Relaxed structures from a DFT study of these cases:
- an O vacancy with added H near the interface of amorphous Al2O3 on bixbyite In2O3(001)
- an O vacancy near the interface of amorphous Al2O3 on bixbyite In2O3(001)

They can include metastable forms and reference structures, such as a clean host or a free molecule. Learned potentials proposed many of the starting structures, and made any amorphous part.

A periodic cell (Al44HIn48O137, charge +3), relaxed in r2SCAN:
230
Lattice="10.1571 0 0 0 10.1571 0 0 0 26.5713" pbc="T T T"
O 1.577 1.071 -0.002
O 6.54 3.977 0.156
O 1.974 4.548 0.234
O 3.861 9.411 0.331
In 0.062 4.969 0.92
In 2.651 7.705 0.854
In 0.191 9.764 1.02
In 7.877 2.649 1.099
In 5.248 5.36 1.13
In 7.554 7.7 1.081
In 5.269 0.531 1.21
In 2.698 2.778 1.163
O 9.29 1.177 2.076
O 1.124 6.372 2.124
O 6.287 9.063 2.108
O 4.179 4.007 2.292
O 3.95 6.75 2.279
O 1.686 9.081 2.385
O 3.654 1.284 2.541
O 8.779 4.105 2.455
O 6.721 6.283 2.472
O 9.025 8.593 2.452
O 6.497 1.694 2.63
O 1.424 3.534 2.7
In 2.596 5.215 3.22
In 7.801 0.061 3.266
In 9.951 2.621 3.578
In 0.441 7.709 3.596
In 5.466 7.74 3.56
In 4.904 2.601 3.721
In 2.633 0.059 3.902
In 7.804 5.216 3.946
O 1.264 1.577 4.744
O 3.982 8.666 4.747
O 8.71 1.204 4.84
O 6.42 3.685 4.785
O 9.088 6.766 4.81
O 1.733 6.278 4.871
O 6.749 9.202 4.856
O 3.613 4.044 4.999
O 6.309 6.486 5.171
O 1.213 9.038 5.192
O 4.05 1.3 5.301
O 9.192 3.975 5.265
In 2.506 2.6 6.049
In 5.161 5.006 5.989
In 7.751 2.606 6.11
In 0.101 0.417 6.174
In 0.14 5.533 6.178
In 2.634 7.731 6.166
In 7.737 7.789 6.164
In 5.186 9.931 6.186
H 7.394 5 7.116
O 6.265 1.465 7.219
O 1.414 4.036 7.227
O 9.149 9.068 7.189
O 4.034 6.231 7.264
O 6.737 4.308 7.413
O 1.684 1.26 7.531
O 8.598 6.215 7.518
O 3.613 9.1 7.532
O 9.074 1.716 7.615
O 1.22 6.834 7.609
O 6.387 8.777 7.62
In 7.763 0.134 8.423
In 2.492 5.427 8.55
In 0.485 2.683 8.76
In 4.869 7.802 8.782
In 9.925 7.816 8.799
In 5.714 2.58 8.919
In 2.662 0.157 9.071
In 7.81 5.316 9.286
O 3.982 1.845 9.775
O 9.114 3.673 9.874
O 6.416 6.858 9.886
O 1.343 8.764 9.881
O 6.849 1.211 10.012
O 1.691 4.146 9.982
O 3.621 6.456 9.986
O 8.733 9.214 9.958
O 6.364 4.063 10.24
O 1.274 1.377 10.328
O 4.095 9.233 10.303
O 9.24 6.474 10.364
In 7.849 2.705 11.348
In 5.245 5.647 11.338
In 0.143 10.018 11.348
In 5.176 0.534 11.408
In 2.682 2.705 11.359
In 0.161 4.901 11.378
In 7.736 7.84 11.371
In 2.696 7.892 11.361
O 4.141 4.065 12.147
O 1.254 6.472 12.348
O 6.285 9.153 12.275
O 9.21 1.394 12.4
O 6.415 1.859 12.615
O 6.828 6.354 12.611
O 8.762 4.149 12.659
O 4.048 6.913 12.698
O 9.123 8.797 12.678
O 1.703 9.248 12.671
O 3.634 1.34 12.802
O 1.369 3.672 12.758
In 2.733 5.312 13.418
In 7.682 0.163 13.486
In 4.941 2.785 13.882
In 0.433 7.754 13.866
In 10.012 2.764 13.987
In 5.505 7.765 14.005
In 7.888 5.333 14.212
In 2.552 0.122 14.325
O 3.841 4.294 14.815
O 8.933 7.009 14.9
O 6.991 8.971 14.898
O 4.162 9.105 15
O 1.081 1.474 15.118
O 6.732 3.6 15.087
O 8.696 1.165 15.203
O 5.837 1.267 15.151
O 2.131 6.351 15.236
O 6.098 6.15 15.269
O 9.375 4.209 15.378
O 1.114 8.981 15.438
Al 7.269 2.035 15.805
Al 8.023 8.108 15.971
Al 4.79 0.211 16.076
Al 10.156 0.214 16.133
O 3.364 1.243 16.265
Al 6.046 4.747 16.294
Al 3.11 4.969 16.313
O 1.643 3.935 16.45
Al 1.745 7.338 16.708
Al 1.929 2.153 16.793
Al 0.084 4.805 16.794
O 9.144 9.096 16.936
O 4.644 4.096 17.149
O 0.189 6.538 17.251
O 7.057 7.625 17.348
O 7.502 4.886 17.39
O 5.656 9.986 17.519
O 0.631 1.129 17.563
O 7.331 2.111 17.555
O 3.044 6.245 17.596
O 1.459 8.583 17.991
O 9.808 3.981 18.399
Al 7.49 6.319 18.407
Al 9.862 8.143 18.361
O 2.436 2.835 18.529
Al 8.039 3.492 18.459
Al 5.884 8.425 18.485
Al 4.165 3.238 18.615
Al 6.535 0.873 18.713
O 4.195 8.218 18.941
O 5.968 6.513 19.242
Al 0.74 0.726 19.307
Al 3.797 6.421 19.314
Al 2.595 8.774 19.308
O 5.01 1.829 19.379
O 8.797 6.974 19.435
Al 1.112 3.596 19.504
O 6.843 9.433 19.566
O 9.748 9.526 19.634
O 6.909 3.941 19.711
O 4.212 4.596 19.716
O 2.44 0.297 19.782
O 7.713 1.476 20.015
O 2.193 7.261 20.108
O 0.285 2.189 20.231
Al 5.906 5.296 20.611
O 1.835 4.725 20.664
Al 8.226 9.877 20.659
Al 3.942 1.02 20.777
Al 6.508 2.576 20.918
O 4.384 6.355 21.201
Al 8.506 6.832 21.243
Al 1.547 6.327 21.439
O 3.1 2.436 21.545
Al 3.633 4.23 21.518
O 5.562 1.214 21.728
Al 9.332 2.296 21.666
O 7.257 5.731 21.706
O 5.449 3.934 21.788
O 7.858 8.414 21.79
O 3.737 9.485 21.77
O 9.15 0.555 22.04
O 10.001 6.172 21.957
O 7.799 2.995 22.086
Al 4.001 7.729 22.213
O 0.238 3.394 22.616
O 2.359 7.293 22.745
O 1.475 0.94 22.968
Al 1.924 2.804 22.952
Al 6.908 4.23 23.07
O 2.845 4.455 23.125
Al 2.925 10.139 23.186
Al 6.919 8.309 23.331
Al 10.149 0.041 23.395
Al 9.945 4.982 23.367
Al 5.71 1.176 23.473
O 5.202 7.752 23.528
O 0.108 8.528 23.92
O 6.875 10.015 23.986
O 4.088 0.903 24.127
O 8.413 4.69 24.126
O 6.162 2.715 24.164
O 6.08 5.368 24.163
O 7.932 7.374 24.406
O 0.87 5.835 24.518
Al 1.739 7.626 24.453
O 2.503 9.274 24.615
O 1.724 2.998 24.736
O 9.48 0.993 24.797
Al 4.851 6.397 24.884
Al 2.43 4.778 25.04
Al 7.479 5.793 25.212
O 3.137 6.769 25.349
Al 7.904 0.317 25.369
Al 9.438 7.751 25.355
Al 0.46 2.157 25.596
Al 5.326 3.221 25.617
O 4.219 4.609 25.633
Al 3.208 0.406 25.729
O 6.046 6.747 26.277
O 0.86 8.022 26.303
O 8.595 9.108 26.301
O 4.228 1.956 26.444
O 6.929 1.136 26.523
O 8.784 6.31 26.495
O 9.597 3.163 26.562

A periodic cell (Al44HIn48O137, charge +3), relaxed in r2SCAN:
230
Lattice="10.1571 0 0 0 10.1571 0 0 0 26.5713" pbc="T T T"
O 6.548 3.983 0.152
O 1.976 4.556 0.228
O 3.866 9.414 0.319
In 2.66 7.709 0.849
In 0.068 4.979 0.909
In 0.192 9.777 1.006
In 7.888 2.65 1.092
In 5.263 5.364 1.134
In 7.548 7.711 1.077
In 5.28 0.525 1.192
In 2.707 2.795 1.157
O 9.3 1.185 2.079
O 1.143 6.367 2.132
O 6.281 9.061 2.115
O 4.195 4.011 2.294
O 3.961 6.756 2.282
O 8.803 4.114 2.437
O 9.022 8.607 2.434
O 1.692 9.091 2.369
O 3.662 1.293 2.52
O 6.735 6.285 2.481
O 6.501 1.682 2.606
O 1.452 3.544 2.717
In 2.627 5.223 3.24
In 7.805 0.07 3.276
In 9.959 2.637 3.582
In 0.43 7.718 3.558
In 5.473 7.727 3.576
In 4.921 2.588 3.704
In 2.624 0.103 3.875
In 7.846 5.22 3.935
O 6.515 3.626 4.713
O 3.968 8.683 4.748
O 8.701 1.237 4.841
O 1.279 1.613 4.756
O 9.11 6.767 4.793
O 6.764 9.156 4.844
O 1.777 6.311 4.894
O 3.675 4.064 5.022
O 1.155 9.096 5.13
O 6.296 6.463 5.199
O 4.059 1.3 5.293
O 9.231 3.986 5.265
In 5.352 4.838 5.989
In 2.535 2.627 6.059
In 2.531 7.875 6.123
In 0.078 0.463 6.169
In 7.776 2.644 6.18
In 0.165 5.541 6.178
In 7.752 7.757 6.177
In 5.217 9.915 6.17
O 6.317 1.329 7.182
O 9.158 9.088 7.171
O 1.425 4.055 7.253
O 1.707 1.264 7.519
O 6.632 4.062 7.544
O 8.73 6.304 7.535
O 3.62 9.03 7.546
O 9.103 1.719 7.629
O 4.312 5.727 7.611
O 1.32 6.87 7.593
O 6.388 8.725 7.625
H 4.939 5.512 8.321
In 7.757 0.133 8.41
In 2.417 5.434 8.643
In 0.485 2.683 8.772
In 9.907 7.802 8.786
In 5.715 2.612 8.852
In 4.905 7.953 8.925
In 2.642 0.179 9.076
In 7.772 5.242 9.099
O 3.983 1.875 9.749
O 9.101 3.666 9.851
O 6.396 6.813 9.851
O 1.322 8.767 9.872
O 8.714 9.206 9.945
O 6.829 1.236 9.988
O 1.656 4.141 10.029
O 3.602 6.527 9.987
O 1.27 1.377 10.33
O 6.371 4.082 10.294
O 9.183 6.434 10.32
O 4.053 9.298 10.347
In 7.818 2.731 11.33
In 7.74 7.804 11.343
In 0.115 10.019 11.335
In 5.19 0.59 11.401
In 2.67 2.703 11.373
In 0.099 4.909 11.381
In 5.263 5.632 11.359
In 2.662 7.903 11.384
O 4.115 4.074 12.151
O 6.283 9.158 12.227
O 1.222 6.478 12.343
O 9.189 1.398 12.378
O 6.412 1.872 12.63
O 6.815 6.378 12.63
O 8.735 4.147 12.674
O 4.033 6.913 12.694
O 9.11 8.784 12.661
O 1.677 9.265 12.673
O 3.627 1.351 12.806
O 1.342 3.678 12.76
In 2.705 5.313 13.412
In 7.676 0.159 13.458
In 4.927 2.795 13.891
In 0.413 7.761 13.87
In 9.988 2.766 13.982
In 5.495 7.773 13.992
In 7.875 5.341 14.224
In 2.539 0.132 14.325
O 3.825 4.306 14.812
O 8.917 7.018 14.907
O 6.978 8.983 14.882
O 4.151 9.111 14.993
O 1.067 1.483 15.116
O 6.718 3.608 15.089
O 8.682 1.168 15.19
O 5.817 1.279 15.158
O 2.111 6.359 15.23
O 6.082 6.16 15.272
O 9.363 4.214 15.381
O 1.102 8.989 15.438
Al 7.257 2.039 15.798
Al 8.005 8.125 15.966
Al 4.775 0.216 16.075
Al 10.143 0.224 16.129
O 3.346 1.244 16.266
Al 6.032 4.756 16.296
Al 3.099 4.979 16.31
O 1.633 3.944 16.451
Al 1.733 7.349 16.703
Al 1.915 2.161 16.79
Al 0.076 4.814 16.792
O 9.13 9.107 16.933
O 4.631 4.102 17.146
O 0.18 6.548 17.25
O 7.045 7.635 17.344
O 7.492 4.895 17.387
O 7.327 2.116 17.549
O 5.646 9.992 17.516
O 0.617 1.138 17.561
O 3.035 6.256 17.59
O 1.45 8.593 17.988
O 9.8 3.991 18.398
Al 7.482 6.329 18.401
Al 9.853 8.152 18.355
O 2.426 2.839 18.528
Al 8.031 3.5 18.452
Al 5.874 8.432 18.483
Al 4.154 3.243 18.611
Al 6.528 0.879 18.708
O 4.187 8.225 18.939
O 5.961 6.52 19.238
Al 0.732 0.733 19.303
Al 3.79 6.427 19.309
Al 2.586 8.78 19.304
O 5.002 1.835 19.374
O 8.789 6.982 19.43
Al 1.104 3.604 19.502
O 6.834 9.44 19.564
O 9.741 9.533 19.631
O 6.902 3.946 19.707
O 4.205 4.602 19.711
O 2.432 0.303 19.782
O 7.707 1.481 20.011
O 2.186 7.266 20.103
O 0.28 2.196 20.229
Al 5.902 5.301 20.605
O 1.829 4.731 20.663
Al 8.22 9.884 20.655
Al 3.937 1.026 20.771
Al 6.504 2.582 20.913
O 4.378 6.358 21.198
Al 8.501 6.838 21.238
Al 1.542 6.334 21.436
O 3.098 2.444 21.541
Al 3.63 4.239 21.513
O 5.558 1.221 21.723
Al 9.33 2.302 21.665
O 7.252 5.737 21.702
O 5.446 3.941 21.784
O 7.855 8.419 21.786
O 3.735 9.489 21.766
O 9.146 0.56 22.037
O 9.996 6.178 21.954
O 7.796 3.003 22.081
Al 3.998 7.734 22.209
O 0.236 3.398 22.617
O 2.356 7.299 22.742
Al 1.924 2.809 22.946
O 1.474 0.944 22.961
Al 6.905 4.238 23.064
O 2.845 4.463 23.122
Al 2.924 10.143 23.182
Al 6.916 8.312 23.327
Al 10.15 0.045 23.387
Al 9.944 4.988 23.364
Al 5.708 1.183 23.467
O 5.2 7.756 23.526
O 0.107 8.532 23.918
O 6.874 10.021 23.978
O 4.087 0.907 24.122
O 8.412 4.696 24.122
O 6.161 2.721 24.158
O 6.081 5.373 24.162
O 7.929 7.379 24.405
O 0.869 5.839 24.515
Al 1.738 7.632 24.451
O 2.5 9.281 24.612
O 1.732 3.002 24.731
O 9.484 0.998 24.79
Al 4.851 6.401 24.883
Al 2.433 4.782 25.032
Al 7.48 5.797 25.21
O 3.137 6.775 25.346
Al 7.907 0.323 25.357
Al 9.437 7.756 25.352
Al 0.465 2.162 25.588
Al 5.331 3.227 25.614
O 4.222 4.615 25.633
Al 3.209 0.414 25.723
O 6.046 6.752 26.278
O 0.86 8.023 26.303
O 8.595 9.115 26.293
O 4.232 1.963 26.438
O 6.936 1.145 26.509
O 8.784 6.318 26.494
O 1.581 1.078 26.564
O 9.604 3.168 26.554

A periodic cell (Al44HIn48O137, charge +3), relaxed in r2SCAN:
230
Lattice="10.1571 0 0 0 10.1571 0 0 0 26.5713" pbc="T T T"
O 1.577 1.083 0
O 9.596 3.176 0
O 6.531 3.977 0.176
O 1.974 4.547 0.244
O 3.863 9.423 0.332
In 2.656 7.713 0.847
In 0.06 4.982 0.924
In 0.188 9.783 1.01
In 7.879 2.657 1.111
In 5.238 5.367 1.132
In 7.549 7.715 1.079
In 5.272 0.539 1.214
In 2.7 2.784 1.183
O 9.296 1.191 2.085
O 1.13 6.376 2.126
O 6.285 9.071 2.114
O 4.179 4.025 2.337
O 3.945 6.756 2.277
O 9.028 8.619 2.434
O 1.691 9.094 2.37
O 3.66 1.3 2.544
O 8.786 4.113 2.478
O 6.719 6.287 2.466
O 6.5 1.703 2.631
O 1.435 3.538 2.733
In 2.598 5.224 3.242
In 7.803 0.076 3.28
In 9.95 2.625 3.596
In 0.443 7.736 3.566
In 5.475 7.727 3.564
In 4.928 2.614 3.737
In 2.651 0.047 3.89
In 7.776 5.212 3.95
O 9.046 6.806 4.743
O 3.989 8.651 4.742
O 1.278 1.567 4.758
O 6.453 3.684 4.796
O 6.759 9.179 4.841
O 8.7 1.245 4.854
O 1.724 6.291 4.872
O 3.654 4.03 5.123
O 6.291 6.465 5.186
O 1.223 9.027 5.19
O 4.096 1.252 5.262
O 9.229 3.982 5.325
In 2.596 2.509 6.054
In 5.259 4.957 6.127
In 0.067 5.713 6.145
In 0.091 0.408 6.162
In 7.717 2.64 6.186
In 2.665 7.724 6.163
In 7.712 7.782 6.171
In 5.219 9.899 6.19
H 0.332 3.519 6.424
O 1.063 3.856 7.014
O 6.302 1.337 7.206
O 9.155 9.075 7.176
O 4.021 6.219 7.296
O 1.724 1.264 7.547
O 8.659 6.332 7.529
O 3.628 9.085 7.536
O 9.095 1.7 7.615
O 6.561 4.095 7.583
O 1.253 6.803 7.613
O 6.395 8.725 7.627
In 7.75 0.124 8.42
In 2.539 5.521 8.631
In 0.452 2.593 8.825
In 4.893 7.813 8.816
In 9.905 7.801 8.799
In 5.724 2.625 8.89
In 2.687 0.139 9.08
In 7.742 5.254 9.109
O 4.007 1.845 9.764
O 1.717 4.106 9.833
O 9.122 3.664 9.864
O 6.425 6.829 9.872
O 1.351 8.739 9.874
O 6.851 1.236 9.999
O 8.736 9.214 9.954
O 3.656 6.486 10.051
O 6.409 4.069 10.341
O 9.191 6.425 10.312
O 4.107 9.24 10.316
O 1.302 1.346 10.352
In 2.716 2.695 11.341
In 0.124 4.908 11.337
In 7.749 7.804 11.348
In 5.211 0.549 11.393
In 7.836 2.726 11.354
In 5.296 5.633 11.367
In 2.716 7.91 11.395
In 0.141 9.995 11.351
O 4.134 4.069 12.143
O 1.25 6.465 12.319
O 6.305 9.147 12.252
O 9.214 1.387 12.384
O 6.428 1.848 12.637
O 6.841 6.374 12.645
O 1.359 3.675 12.675
O 8.774 4.151 12.674
O 4.058 6.907 12.72
O 9.132 8.768 12.669
O 1.703 9.247 12.682
O 3.645 1.337 12.798
In 2.727 5.307 13.396
In 7.699 0.15 13.468
In 4.943 2.781 13.886
In 0.442 7.738 13.872
In 10.017 2.771 13.964
In 5.517 7.77 14.009
In 7.896 5.335 14.226
In 2.557 0.129 14.328
O 3.818 4.285 14.803
O 8.938 7.012 14.914
O 6.998 8.982 14.897
O 4.165 9.108 15.005
O 1.085 1.49 15.107
O 6.736 3.605 15.09
O 8.7 1.165 15.194
O 5.828 1.279 15.17
O 2.11 6.36 15.218
O 6.094 6.151 15.28
O 9.388 4.208 15.377
O 1.113 8.991 15.436
Al 7.274 2.035 15.801
Al 8.028 8.12 15.973
Al 4.787 0.215 16.084
Al 10.155 0.225 16.126
O 3.357 1.241 16.273
Al 6.053 4.749 16.301
Al 3.112 4.976 16.303
O 1.647 3.946 16.457
Al 1.744 7.35 16.7
Al 1.928 2.163 16.791
Al 0.088 4.813 16.795
O 9.147 9.107 16.939
O 4.643 4.101 17.142
O 0.194 6.546 17.255
O 7.063 7.634 17.35
O 7.51 4.891 17.392
O 5.657 9.991 17.525
O 0.63 1.139 17.558
O 7.34 2.115 17.554
O 3.05 6.258 17.58
O 1.464 8.593 17.988
O 9.812 3.989 18.402
Al 7.497 6.327 18.407
Al 9.868 8.152 18.36
O 2.438 2.839 18.532
Al 8.045 3.497 18.459
Al 5.889 8.431 18.488
Al 4.165 3.244 18.611
Al 6.539 0.88 18.713
O 4.199 8.223 18.943
O 5.976 6.521 19.243
Al 0.744 0.734 19.302
Al 3.797 6.427 19.307
Al 2.599 8.781 19.304
O 5.014 1.839 19.38
O 8.802 6.982 19.437
Al 1.115 3.603 19.506
O 6.847 9.441 19.569
O 9.754 9.535 19.635
O 6.913 3.947 19.711
O 4.214 4.605 19.71
O 2.443 0.304 19.782
O 7.718 1.485 20.017
O 2.194 7.267 20.103
O 0.288 2.196 20.231
Al 5.909 5.303 20.609
O 1.838 4.733 20.667
Al 8.232 9.885 20.659
Al 3.943 1.029 20.776
Al 6.509 2.584 20.917
O 4.384 6.359 21.2
Al 8.507 6.84 21.244
Al 1.548 6.336 21.436
O 3.102 2.446 21.545
Al 3.635 4.241 21.518
O 5.562 1.224 21.729
Al 9.333 2.304 21.664
O 7.258 5.738 21.708
O 5.451 3.942 21.787
O 7.861 8.423 21.791
O 3.739 9.493 21.773
O 9.152 0.563 22.043
O 10.003 6.181 21.959
O 7.799 3.002 22.089
Al 4.003 7.736 22.21
O 0.239 3.402 22.616
O 2.36 7.301 22.744
O 1.478 0.95 22.972
Al 1.926 2.814 22.952
Al 6.909 4.239 23.07
O 2.851 4.462 23.129
Al 2.928 10.148 23.189
Al 6.919 8.32 23.329
Al 10.152 0.053 23.397
Al 9.948 4.99 23.368
Al 5.71 1.188 23.474
O 5.204 7.759 23.528
O 0.11 8.538 23.921
O 6.874 10.027 23.985
O 4.088 0.915 24.131
O 8.415 4.7 24.128
O 6.163 2.725 24.169
O 6.081 5.374 24.167
O 7.933 7.386 24.405
O 0.872 5.842 24.522
Al 1.74 7.635 24.452
O 2.506 9.282 24.618
O 1.722 3.01 24.737
O 9.482 1.007 24.8
Al 4.853 6.407 24.885
Al 2.431 4.782 25.045
Al 7.481 5.808 25.21
Al 7.903 0.331 25.367
O 3.138 6.777 25.351
Al 9.439 7.763 25.355
Al 0.46 2.172 25.601
Al 5.327 3.227 25.625
O 4.22 4.618 25.645
Al 3.209 0.418 25.731
O 6.046 6.755 26.278
O 0.86 8.031 26.304
O 8.594 9.12 26.295
O 6.932 1.147 26.526
O 4.225 1.967 26.452
O 8.784 6.322 26.497

A periodic cell (Al44HIn48O137, charge +3), relaxed in r2SCAN:
230
Lattice="10.1571 0 0 0 10.1571 0 0 0 26.5713" pbc="T T T"
O 6.519 3.968 0.192
O 1.981 4.586 0.305
O 3.886 9.458 0.294
In 2.672 7.794 0.789
In 0.005 4.999 0.865
In 0.172 9.79 1.014
In 7.888 2.655 1.109
In 5.251 5.366 1.135
In 7.532 7.727 1.073
In 5.286 0.551 1.2
In 2.69 2.759 1.192
O 9.298 1.199 2.084
O 0.996 6.422 2.105
O 6.271 9.077 2.11
O 3.931 6.79 2.194
O 4.179 4.042 2.389
O 8.791 4.118 2.45
O 9.004 8.629 2.437
O 1.689 9.101 2.359
O 3.679 1.289 2.544
O 6.719 6.292 2.473
O 6.513 1.706 2.624
O 1.46 3.5 2.758
In 2.519 5.297 2.982
In 7.798 0.078 3.29
In 9.949 2.629 3.618
In 5.487 7.735 3.575
In 0.402 7.76 3.58
In 4.95 2.591 3.729
In 2.647 0.053 3.896
In 7.811 5.207 3.958
O 3.994 8.672 4.728
O 1.276 1.538 4.761
O 6.403 3.681 4.825
O 9.15 6.744 4.796
O 6.769 9.162 4.842
O 8.701 1.228 4.853
O 1.915 6.085 4.9
O 6.356 6.465 5.168
O 1.228 8.98 5.167
O 4.079 1.336 5.288
O 9.183 3.968 5.267
O 3.619 4.13 5.356
H 2.953 4.886 5.356
In 2.507 2.489 6.141
In 0.081 0.388 6.175
In 7.743 2.628 6.204
In 5.383 5.005 6.219
In 0.148 5.504 6.197
In 2.674 7.705 6.165
In 7.77 7.754 6.182
In 5.221 9.91 6.196
O 6.305 1.325 7.204
O 1.414 3.988 7.235
O 9.162 9.056 7.177
O 4.067 6.248 7.282
O 8.693 6.267 7.528
O 3.632 9.102 7.515
O 1.66 1.181 7.553
O 9.091 1.691 7.624
O 6.621 4.058 7.612
O 1.268 6.812 7.574
O 6.402 8.698 7.61
In 7.751 0.101 8.424
In 2.509 5.401 8.557
In 0.477 2.649 8.789
In 4.876 7.782 8.796
In 9.921 7.76 8.788
In 5.722 2.597 8.903
In 2.671 0.118 9.09
In 7.763 5.236 9.138
O 3.989 1.831 9.752
O 9.112 3.644 9.861
O 6.416 6.808 9.861
O 1.341 8.719 9.871
O 8.737 9.181 9.941
O 6.841 1.203 10.002
O 1.693 4.122 9.977
O 3.623 6.427 9.995
O 1.287 1.342 10.333
O 6.399 4.045 10.344
O 9.197 6.412 10.326
O 4.098 9.206 10.306
In 5.272 5.613 11.344
In 7.741 7.787 11.337
In 0.135 9.987 11.333
In 5.193 0.523 11.39
In 2.688 2.686 11.354
In 7.837 2.705 11.351
In 0.134 4.886 11.356
In 2.694 7.86 11.362
O 4.133 4.045 12.155
O 6.295 9.127 12.248
O 1.242 6.45 12.339
O 9.212 1.373 12.385
O 6.422 1.827 12.629
O 6.827 6.356 12.631
O 1.364 3.656 12.743
O 8.769 4.132 12.675
O 4.048 6.889 12.697
O 9.12 8.762 12.658
O 1.7 9.226 12.666
O 3.639 1.32 12.793
In 2.725 5.291 13.405
In 7.693 0.141 13.458
In 4.94 2.777 13.871
In 0.43 7.739 13.857
In 10.007 2.757 13.976
In 5.51 7.761 13.986
In 7.893 5.331 14.213
In 2.55 0.112 14.311
O 3.846 4.295 14.815
O 8.934 7.008 14.91
O 6.987 8.979 14.89
O 4.162 9.102 14.997
O 1.082 1.468 15.111
O 6.733 3.603 15.081
O 8.695 1.161 15.194
O 5.822 1.281 15.165
O 2.121 6.345 15.229
O 6.101 6.162 15.276
O 9.378 4.203 15.384
O 1.114 8.97 15.437
Al 7.269 2.035 15.794
Al 8.016 8.114 15.963
Al 4.781 0.214 16.072
Al 10.153 0.217 16.124
O 3.353 1.236 16.277
Al 6.038 4.749 16.281
Al 3.109 4.983 16.303
O 1.648 3.941 16.456
Al 1.74 7.358 16.688
Al 1.925 2.156 16.785
Al 0.09 4.815 16.788
O 9.14 9.101 16.932
O 4.641 4.109 17.15
O 0.194 6.548 17.255
O 7.053 7.641 17.348
O 7.494 4.897 17.385
O 5.651 10 17.519
O 0.622 1.139 17.559
O 7.336 2.12 17.55
O 3.049 6.264 17.586
O 1.457 8.598 17.985
Al 8.038 3.509 18.445
O 9.807 3.996 18.399
Al 7.481 6.33 18.398
Al 9.862 8.149 18.35
O 2.432 2.839 18.536
Al 5.882 8.445 18.477
Al 4.157 3.249 18.608
Al 6.535 0.888 18.705
O 4.197 8.235 18.946
O 5.96 6.521 19.239
Al 0.737 0.739 19.299
Al 3.806 6.434 19.297
Al 2.593 8.787 19.296
O 5.01 1.847 19.38
O 8.789 6.983 19.432
Al 1.109 3.609 19.5
O 6.841 9.448 19.562
O 9.748 9.536 19.632
O 6.914 3.953 19.711
O 4.207 4.606 19.715
O 2.436 0.309 19.785
O 7.713 1.487 20.017
O 2.196 7.275 20.102
O 0.286 2.202 20.234
Al 5.903 5.304 20.603
Al 8.227 9.893 20.648
O 1.827 4.734 20.673
Al 3.937 1.041 20.768
Al 6.508 2.588 20.911
O 4.378 6.359 21.204
Al 8.498 6.847 21.236
Al 1.538 6.343 21.424
Al 3.631 4.253 21.519
O 3.099 2.453 21.556
O 5.556 1.232 21.725
Al 9.331 2.313 21.663
O 7.249 5.746 21.708
O 5.449 3.947 21.787
O 7.853 8.432 21.781
O 3.734 9.501 21.772
O 9.151 0.57 22.037
O 9.995 6.19 21.96
O 7.796 3.008 22.09
Al 3.991 7.742 22.2
O 0.236 3.406 22.634
O 2.349 7.304 22.738
O 1.474 0.97 22.991
Al 1.93 2.832 22.965
Al 6.902 4.252 23.059
O 2.854 4.472 23.141
Al 2.925 0.005 23.181
Al 6.905 8.34 23.311
Al 10.148 0.062 23.387
Al 9.943 5 23.367
Al 5.704 1.208 23.466
O 5.193 7.771 23.522
O 0.107 8.547 23.91
O 6.863 10.042 23.978
O 4.08 0.94 24.122
O 8.405 4.723 24.121
O 6.158 2.739 24.171
O 6.066 5.38 24.164
O 7.922 7.413 24.39
Al 1.731 7.648 24.434
O 0.862 5.846 24.538
O 2.507 9.294 24.611
O 9.478 1.008 24.795
O 1.729 3.036 24.763
Al 4.846 6.424 24.878
Al 2.429 4.804 25.067
Al 7.469 5.841 25.184
O 3.128 6.79 25.34
Al 9.429 7.785 25.343
Al 7.896 0.34 25.356
Al 0.458 2.171 25.587
Al 5.322 3.245 25.622
Al 3.21 0.451 25.71
O 4.214 4.637 25.665
O 6.044 6.765 26.269
O 0.851 8.054 26.293
O 8.584 9.131 26.292
O 6.933 1.157 26.518
O 4.219 1.989 26.451
O 9.589 3.18 26.542
O 8.764 6.346 26.474
O 1.576 1.092 26.567
